Relaxed surfaces of Mg2TiO4 (P4122)

Miller indices refer to the conventional cell with roughly a = 6.0 Å, c = 8.4 Å. A slab's termination, or an adsorbate's site, needn't be the most stable one. Unless it was free, the lattice is the bulk crystal's, which may come from another functional.

A (001) slab (32 Mg, 64 O and 16 Ti atoms), relaxed in PBEsol with the first 54 atoms held:
112
Lattice="5.98 0 0 0 11.9601 0 0 0 31.4796" pbc="T T F"
O 1.565 2.891 12.452
O 1.565 8.871 12.452
O 1.574 0.165 12.578
O 4.406 0.165 12.609
Ti 2.99 1.421 12.594
Mg 0 1.493 12.594
O 1.574 6.145 12.578
O 4.406 6.145 12.609
Ti 2.99 7.401 12.594
Mg 0 7.473 12.594
O 4.415 2.891 12.736
O 4.415 8.871 12.736
Mg 1.506 4.474 13.642
Mg 1.506 10.454 13.642
O 3.089 1.565 14.549
O 3.089 7.545 14.549
Mg 4.487 0 14.691
O 5.815 1.574 14.676
Ti 4.559 2.99 14.691
O 5.815 4.406 14.706
Mg 4.487 5.98 14.691
O 5.815 7.554 14.676
Ti 4.559 8.97 14.691
O 5.815 10.386 14.706
O 3.089 4.415 14.833
O 3.089 10.395 14.833
Mg 1.506 1.506 15.74
Mg 1.506 7.486 15.74
O 4.415 3.089 16.646
O 4.415 9.069 16.646
Mg 0 4.487 16.789
Ti 2.99 4.559 16.789
O 1.574 5.815 16.804
O 4.406 5.815 16.773
Mg 0 10.467 16.789
Ti 2.99 10.539 16.789
O 1.574 11.795 16.804
O 4.406 11.795 16.773
O 1.565 3.089 16.931
O 1.565 9.069 16.931
Mg 4.474 1.506 17.837
Mg 4.474 7.486 17.837
O 2.891 4.415 18.744
O 2.891 10.395 18.744
Mg 1.493 0 18.886
O 0.165 1.574 18.901
Ti 1.421 2.99 18.886
O 0.165 4.406 18.871
Mg 1.493 5.98 18.886
O 0.165 7.554 18.901
Ti 1.421 8.97 18.886
O 0.165 10.386 18.871
O 2.891 1.565 19.028
O 2.891 7.545 19.028
Mg 2.618 7.426 8.061
O 4.156 8.963 8.192
O 4.415 3.294 8.278
O 1.562 5.817 8.346
O 4.22 5.997 8.348
O 1.556 11.526 8.344
Mg 5.906 10.343 8.407
O 4.426 11.699 8.425
Mg 5.921 4.624 8.451
O 1.571 3.236 8.595
Ti 3.049 4.461 8.618
O 1.481 8.953 8.571
Ti 3.038 10.537 8.576
Mg 4.438 1.548 9.264
Mg 4.679 7.537 9.501
Mg 1.432 0.012 10.424
Ti 1.367 2.935 10.435
O 2.916 4.45 10.448
O 2.864 10.411 10.435
O 0.103 1.568 10.478
O 0.157 4.441 10.502
Mg 1.501 5.95 10.525
Ti 1.409 8.958 10.506
O 0.125 10.333 10.482
O 2.867 1.567 10.596
O 0.222 7.505 10.601
O 2.927 7.546 10.578
Mg 4.519 4.468 11.593
Mg 4.475 10.472 11.581
Mg 4.48 4.512 19.917
Mg 4.478 10.536 19.888
O 1.576 2.937 20.836
O 4.389 0.199 20.948
Mg 5.929 1.528 20.941
O 1.553 8.779 20.877
O 1.515 0.242 20.999
Ti 2.926 1.429 21.004
O 1.59 6.083 21.001
O 4.421 6.16 21.018
Ti 2.928 7.354 20.98
Mg 5.961 7.44 20.956
O 4.453 8.938 21.035
O 4.443 2.934 21.112
Mg 1.629 4.411 22.21
Ti 4.493 9.139 22.841
O 3.004 1.437 22.922
Ti 4.61 3.101 22.949
O 3.101 7.701 22.909
Mg 1.472 9.077 22.913
Mg 1.368 0.096 23.008
Mg 4.412 11.94 22.991
O 5.752 1.476 23.095
O 5.859 4.406 23.094
Mg 4.548 5.987 23.057
O 5.766 7.752 23.076
O 5.884 10.47 23.167
O 3.292 4.366 23.272
O 3.046 10.404 23.267

A (001) slab (32 Mg, 64 O and 16 Ti atoms), relaxed in PBEsol:
112
Lattice="8.457 0 0 0 8.457 0 0 0 31.4796" pbc="T T F"
Mg 5.03 7.083 8.108
O 5.054 0.805 8.209
O 5.487 5.185 8.333
O 0.79 5.409 8.255
O 1.383 0.861 8.388
O 3.314 2.953 8.412
Mg 5.281 3.134 8.44
O 7.226 7.21 8.38
Mg 0.957 7.391 8.426
Ti 3.166 1.139 8.598
O 7.319 3.362 8.616
Ti 7.45 5.319 8.619
O 3.136 7.416 8.56
Mg 2.056 4.227 9.255
Mg 6.423 0.175 9.512
O 3.145 0.929 10.443
Mg 1.083 1.059 10.48
Ti 7.396 3.1 10.471
O 5.472 3.177 10.507
Mg 5.243 5.207 10.496
O 7.362 5.193 10.458
O 3.19 5.386 10.51
Ti 3.067 7.24 10.459
O 5.162 7.341 10.523
O 1.195 7.451 10.492
O 7.542 1.239 10.587
O 0.958 3.178 10.622
Mg 4.224 2.12 11.596
Mg 0.018 6.344 11.614
O 3.303 7.353 12.429
O 7.547 3.163 12.472
Mg 7.426 1.069 12.631
O 1.021 1.237 12.586
Ti 1.108 3.123 12.588
O 3.003 3.239 12.643
Mg 3.176 5.269 12.61
O 5.225 5.455 12.556
Ti 5.326 7.35 12.554
O 7.217 7.472 12.605
O 5.318 0.922 12.721
O 1.092 5.168 12.757
Mg 6.358 4.229 13.633
Mg 2.144 8.44 13.63
O 5.299 7.504 14.515
O 1.079 3.295 14.561
O 7.226 0.984 14.687
Ti 5.334 1.097 14.69
O 5.232 2.987 14.699
Mg 3.172 3.169 14.703
O 3.004 5.223 14.692
Ti 1.118 5.323 14.702
O 0.991 7.22 14.698
Mg 7.391 7.389 14.69
O 3.297 1.07 14.822
O 7.515 5.296 14.841
Mg 8.451 2.132 15.739
Mg 4.235 6.36 15.74
O 5.171 1.068 16.638
O 0.931 5.298 16.658
O 1.225 0.995 16.787
Ti 3.111 1.094 16.777
O 3.238 2.991 16.782
Mg 5.294 3.16 16.79
O 5.46 5.212 16.793
Ti 7.352 5.326 16.789
O 7.454 7.216 16.781
Mg 1.056 7.398 16.776
O 3.15 7.523 16.919
O 7.387 3.275 16.964
Mg 6.327 0 17.847
Mg 2.084 4.211 17.85
O 3.136 0.94 18.723
O 7.368 5.151 18.759
Mg 5.26 5.297 18.848
O 1.226 7.468 18.836
Mg 1.052 1.041 18.869
O 7.461 1.226 18.924
Ti 7.359 3.122 18.926
O 5.469 3.244 18.874
O 3.208 5.465 18.893
Ti 3.121 7.351 18.892
O 5.138 7.391 19.007
O 0.925 3.125 19.05
Mg 4.21 2.116 19.866
Mg 0.004 6.348 19.883
O 5.144 5.468 20.893
O 3.271 7.407 20.858
O 5.323 0.965 21.022
Mg 7.443 0.978 20.984
O 1.038 1.157 20.969
Ti 1.162 3.012 21.021
O 7.524 3.113 20.957
O 3.034 3.223 20.988
O 1.084 5.158 21.037
Mg 3.145 5.287 20.999
Ti 5.29 7.328 21.009
O 7.213 7.406 20.973
Mg 6.263 4.404 21.968
Mg 2.173 8.456 22.225
Ti 5.235 1.09 22.861
O 1.093 3.188 22.919
Ti 1.063 5.368 22.882
O 5.366 7.59 22.864
Mg 7.405 7.363 23.039
O 7.199 0.956 23.147
O 5.459 2.982 23.1
Mg 3.272 3.163 23.054
O 2.846 5.089 23.092
O 0.914 7.182 23.068
O 3.439 1.18 23.224
O 7.632 5.033 23.271
Mg 7.656 2.854 23.372

A (001) slab (16 Mg, 32 O and 8 Ti atoms), relaxed in PBEsol with the first 26 atoms held:
56
Lattice="5.98 0 0 0 5.98 0 0 0 30.5729" pbc="T T F"
O 3.089 1.565 12.452
Mg 4.487 0 12.594
O 5.815 1.574 12.578
Ti 4.559 2.99 12.594
O 5.815 4.406 12.609
O 3.089 4.415 12.736
Mg 1.506 1.506 13.642
O 4.415 3.089 14.549
Mg 0 4.487 14.691
Ti 2.99 4.559 14.691
O 1.574 5.815 14.706
O 4.406 5.815 14.676
O 1.565 3.089 14.833
Mg 4.474 1.506 15.74
O 2.891 4.415 16.646
Mg 1.493 0 16.789
O 0.165 1.574 16.804
Ti 1.421 2.99 16.789
O 0.165 4.406 16.773
O 2.891 1.565 16.931
Mg 4.474 4.474 17.837
O 1.565 2.891 18.744
O 1.574 0.165 18.871
O 4.406 0.165 18.901
Ti 2.99 1.421 18.886
Mg 0 1.493 18.886
Mg 4.545 2.445 8.212
O 2.901 4.176 8.222
O 0.24 1.453 8.328
O 0.061 4.168 8.304
O 2.88 1.428 8.436
Mg 1.49 5.816 8.42
Ti 1.51 2.931 8.579
Mg 4.446 4.664 9.442
O 1.583 0.076 10.439
O 4.419 2.844 10.388
O 1.523 2.855 10.433
Ti 2.975 1.392 10.531
O 4.448 0.176 10.572
Mg 0.028 1.415 10.552
Mg 1.505 4.466 11.628
O 4.407 2.858 18.946
Mg 1.45 4.492 19.921
O 3.071 1.569 20.815
O 5.782 4.404 20.935
Mg 4.49 0.002 21.039
O 5.831 1.568 20.953
Ti 4.574 2.955 21.019
O 3.059 4.428 21.002
Mg 1.51 1.556 22.153
O 4.388 3.16 22.852
Ti 2.811 4.503 22.857
O 1.534 5.796 22.992
Mg 0.022 4.461 23.059
O 4.359 5.581 23.103
O 1.564 3.186 23.211

A (110) slab (24 Mg, 48 O and 12 Ti atoms), relaxed in PBEsol:
84
Lattice="8.3898 0 0 0 8.457 0 0 0 27.3856" pbc="T T F"
Mg 0.43 7.083 8.224
O 0.266 0.75 8.27
O 2.003 2.87 8.338
O 6.212 7.306 8.318
Mg 0.039 3.032 8.442
O 4.271 5.495 8.36
O 2.311 7.453 8.425
O 4.02 0.803 8.467
O 8.33 5.184 8.517
Mg 6.251 5.28 8.477
Ti 2.168 1.065 8.621
O 6.426 3.246 8.593
Ti 4.324 7.325 8.617
Mg 3.134 4.199 9.296
Mg 7.168 0.146 9.454
Ti 6.222 3.155 10.375
O 0.048 7.199 10.38
O 2.165 0.961 10.457
O 8.289 3.26 10.496
O 6.461 5.137 10.542
Ti 0.05 5.207 10.463
O 4.229 7.444 10.454
Mg 4.216 1.07 10.569
O 4.313 3.182 10.62
O 1.978 5.255 10.618
Mg 2.157 7.338 10.55
O 6.234 1.27 10.654
Mg 1.067 2.131 11.616
Mg 5.283 6.27 11.628
O 0.137 5.322 12.478
Mg 8.385 7.4 12.543
O 4.209 1.253 12.614
O 6.133 3.182 12.554
O 2.071 7.209 12.565
Mg 6.298 1.09 12.654
Ti 4.24 3.143 12.71
O 2.238 3.308 12.67
O 4.052 5.177 12.699
Ti 2.119 5.307 12.702
O 8.367 0.976 12.782
O 6.316 7.467 12.798
Mg 7.347 4.253 13.684
Mg 3.152 8.433 13.701
O 4.172 3.253 14.604
O 2.121 5.218 14.587
O 6.432 0.92 14.716
Ti 0.045 1.086 14.675
Mg 2.103 3.139 14.731
Ti 6.314 7.379 14.683
O 8.247 7.508 14.686
O 1.938 1.046 14.832
O 0.014 2.975 14.772
Mg 4.19 5.285 14.843
O 6.266 5.476 14.821
O 4.332 7.363 14.907
Mg 5.262 2.098 15.77
Mg 1.088 6.416 15.757
O 2.039 2.959 16.731
O 0.119 1.046 16.765
Mg 0.021 3.159 16.817
Mg 6.352 5.348 16.835
O 6.173 7.43 16.767
O 2.266 7.548 16.844
O 4.094 0.969 16.89
O 6.36 3.268 16.929
O 0.034 5.242 16.932
Ti 4.245 7.478 16.923
Ti 2.027 1.074 17.011
O 4.242 5.487 17.006
Mg 2.973 4.083 17.931
Mg 7.328 0.029 18.09
O 2.231 0.983 18.793
Ti 6.363 3.163 18.765
Ti 0.129 5.36 18.769
Mg 4.234 1.197 18.944
O 8.215 3.426 18.919
Mg 2.057 7.406 18.909
O 4.135 7.502 18.869
O 6.198 1.358 19.048
O 6.506 5.232 18.961
O 0.076 7.191 19.026
O 4.461 3.478 19.115
O 2.017 5.38 19.068
Mg 4.625 5.602 19.161

A (210) slab (32 Mg, 64 O and 16 Ti atoms), relaxed in PBEsol:
112
Lattice="8.3898 0 0 0 13.3718 0 0 0 25.4043" pbc="T T F"
O 8.158 0.71 7.441
O 4.271 0.879 7.436
Mg 6.251 1.05 7.547
O 2.461 10.639 7.694
O 5.985 3.013 8.001
Mg 4.11 9.798 8.103
O 6.102 9.752 8.121
Mg 3.093 12.541 8.05
Ti 4.048 2.539 8.225
O 2.235 2.872 8.159
O 0.106 4.78 8.613
Mg 5.839 5.002 8.584
O 3.961 4.591 8.683
O 8.22 11.54 8.794
Ti 1.979 4.674 8.918
Ti 0.037 0.084 9.04
Ti 6.408 11.299 9.042
Mg 1.201 10.207 9.116
O 4.494 11.577 9.065
O 2.049 6.504 9.224
Mg 7.532 3.208 9.292
O 6.426 13.313 9.252
Mg 0.066 6.635 9.393
O 6.401 6.677 9.453
O 1.948 13.333 9.457
Mg 6.22 8.64 9.865
O 4.145 8.941 9.935
O 4.094 2.102 10.003
O 0.043 1.755 10.055
Mg 2.03 1.956 10.073
O 0.087 8.598 10.064
O 2.069 4.006 10.629
O 6.258 4.236 10.62
Mg 3.142 7.373 10.608
Mg 5.2 0.575 10.68
Mg 4.136 4.06 10.737
O 6.218 10.6 10.733
Ti 4.091 10.714 10.811
O 2.21 10.778 10.795
Ti 6.26 6.056 11.333
O 0.124 12.716 11.33
O 8.274 6.179 11.411
O 4.019 12.561 11.444
O 4.362 6.019 11.457
Ti 1.962 12.723 11.457
O 2.042 1.168 11.933
O 6.451 7.944 11.867
Ti 0.052 8.113 11.863
Mg 8.313 1.292 11.981
Mg 1.021 4.728 12.139
Mg 7.39 11.352 12.14
O 6.25 1.365 12.168
O 1.996 7.993 12.182
Mg 6.291 3.347 12.597
O 4.134 10.132 12.61
O 4.243 3.582 12.681
O 0.048 9.79 12.724
O 8.329 3.24 12.794
Mg 2.096 10.025 12.807
O 6.191 5.379 13.222
O 2.055 12.007 13.236
Mg 3.195 2.02 13.265
Mg 5.215 8.643 13.266
Mg 4.118 12.079 13.424
Ti 4.247 5.258 13.542
O 2.256 5.427 13.537
O 6.237 12.204 13.471
Ti 6.157 0.649 13.947
O 0.167 7.353 13.947
O 8.214 0.81 13.96
O 4.079 7.193 13.994
O 4.319 0.656 14.075
Ti 2.065 7.316 14.071
O 6.405 2.593 14.609
Ti 8.286 2.658 14.594
O 2.024 2.772 14.671
Mg 8.33 9.312 14.667
Mg 1.005 12.796 14.724
Mg 7.337 5.999 14.796
O 2.063 9.135 14.784
O 6.264 9.366 14.775
O 4.282 4.774 15.341
Mg 6.225 11.416 15.332
O 4.238 11.616 15.349
O 8.289 11.269 15.401
O 8.34 4.431 15.469
Mg 2.025 4.731 15.54
O 6.143 0.039 15.948
O 2.206 6.695 15.952
Mg 4.261 6.737 16.011
Mg 3.337 10.164 16.112
O 2.231 0.059 16.152
O 6.244 6.868 16.18
O 0.299 1.794 16.339
Mg 5.396 3.165 16.288
Ti 2.213 2.073 16.362
Ti 4.232 13.288 16.364
Ti 6.174 8.697 16.486
O 4.025 1.832 16.61
O 8.156 8.781 16.721
Mg 1.644 8.37 16.821
O 4.301 8.592 16.791
O 6.43 10.5 17.245
Ti 8.242 10.833 17.179
O 1.908 3.62 17.284
Mg 8.305 3.574 17.302
Mg 7.288 0.831 17.354
O 1.79 10.359 17.403
O 6.656 2.733 17.71
Mg 2.056 12.321 17.857
O 0.076 12.493 17.968
O 3.963 12.662 17.963

A (103) slab (40 Mg, 80 O and 20 Ti atoms), relaxed in PBEsol with the first 47 atoms held:
140
Lattice="5.98 0 0 0 19.8049 0 0 0 27.3539" pbc="T T F"
O 3.089 14.808 11.395
Mg 1.493 3.554 11.87
Ti 4.559 13.457 11.87
O 3.089 12.106 12.345
O 2.891 2.076 12.404
O 1.565 7.001 12.417
O 0.165 2.122 12.523
O 5.815 12.167 12.456
O 1.574 16.91 12.587
O 4.406 16.897 12.559
O 4.415 7.121 12.674
Mg 1.506 8.94 12.824
Mg 4.474 18.862 12.815
Ti 1.421 0.846 13.136
Mg 0 5.795 13.137
Mg 4.487 10.748 13.136
Mg 0 15.701 13.135
Ti 2.99 15.766 13.105
Ti 2.99 5.73 13.168
Mg 1.506 12.556 13.449
Mg 4.474 2.634 13.458
O 4.415 14.375 13.599
O 1.574 4.586 13.686
O 4.406 4.599 13.714
O 5.815 9.329 13.817
O 0.165 19.374 13.75
O 3.089 9.391 13.928
O 1.565 14.495 13.856
O 2.891 19.42 13.869
Ti 4.559 8.04 14.403
Mg 1.493 17.942 14.403
O 1.565 1.584 14.95
O 3.089 6.689 14.878
O 2.891 16.464 14.937
O 5.815 6.75 14.989
O 1.574 11.493 15.12
O 4.406 11.48 15.093
O 0.165 16.51 15.056
O 4.415 1.704 15.207
Mg 4.474 13.445 15.348
Mg 1.506 3.523 15.358
Ti 2.99 10.349 15.638
Ti 2.99 0.313 15.701
Mg 0 0.378 15.671
Mg 4.487 5.331 15.67
Mg 0 10.284 15.669
Ti 1.421 15.234 15.67
O 0.623 2.128 7.312
O 0.247 12.812 7.359
O 1.621 7.726 7.545
O 4.448 7.87 7.48
O 1.53 17.977 7.491
O 4.307 17.965 7.713
Mg 1.464 0.256 7.788
Mg 4.418 9.675 8.007
Mg 4.873 1.719 8.134
Mg 5.96 6.667 8.084
Mg 5.927 16.79 8.117
Ti 3.089 6.814 8.174
Ti 2.764 16.846 8.227
Ti 1.238 11.702 8.253
Mg 1.318 3.501 8.442
O 4.37 5.401 8.421
O 4.32 15.516 8.536
O 2.832 10.622 8.557
Mg 5.067 13.78 8.644
O 1.451 15.509 8.579
O 3.203 0.596 8.711
O 0.096 10.364 8.718
O 1.536 5.427 8.772
O 5.885 0.223 8.951
Mg 1.476 8.903 9.251
Ti 4.511 18.895 9.319
O 4.489 2.559 9.937
O 2.93 7.567 9.875
O 1.447 12.499 9.886
O 2.976 17.558 9.919
O 0.171 7.548 9.979
O 5.723 17.58 10.006
O 1.597 2.555 10.102
O 4.386 12.526 10.076
Mg 4.422 4.51 10.185
Mg 1.567 14.523 10.255
Ti 3.019 1.406 10.596
Ti 1.39 6.201 10.631
Mg 4.426 16.191 10.59
Mg 0.005 1.317 10.675
Ti 3.01 11.199 10.665
Mg 5.961 11.187 10.687
Mg 4.511 8.002 10.974
Mg 1.383 18.035 10.985
O 4.345 0.039 11.086
O 1.598 10.029 11.069
O 4.368 10.013 11.089
O 5.775 14.687 11.146
O 0.122 4.997 11.193
O 1.591 0.152 11.274
O 2.863 5.056 11.28
Mg 4.474 17.03 15.947
Mg 1.509 7.031 16.049
O 4.413 8.948 16.116
O 0.166 13.914 16.201
O 1.554 18.962 16.187
O 4.408 18.971 16.196
O 5.836 3.888 16.286
O 1.544 9.025 16.31
O 2.863 14.026 16.346
O 3.121 3.918 16.354
Ti 4.456 2.739 16.977
Mg 1.519 12.543 16.97
O 3.074 1.238 17.427
O 2.891 11.045 17.417
O 5.791 1.266 17.541
O 1.48 15.984 17.463
O 4.478 6.063 17.595
O 0.22 11.052 17.61
O 4.435 16.095 17.658
O 1.573 6.154 17.751
Mg 1.317 17.93 17.915
Mg 4.507 7.964 18.001
Mg 0.076 4.843 18.09
Ti 1.464 9.622 18.078
Mg 5.922 14.681 18.082
Mg 4.494 19.715 18.149
Mg 1.453 1.988 18.213
Mg 4.512 11.672 18.277
Ti 2.955 14.648 18.415
O 4.463 3.59 18.612
Ti 3.018 4.935 18.558
O 4.406 13.523 18.63
O 1.525 13.619 18.706
O 1.578 3.75 18.829
O 2.993 18.469 18.778
O 0.26 8.512 18.864
O 2.913 8.82 18.869
O 5.672 18.224 19.006
Ti 4.151 17.179 19.135
Mg 1.779 7.267 19.389
O 3.275 15.771 19.901
O 2.987 5.915 20.004
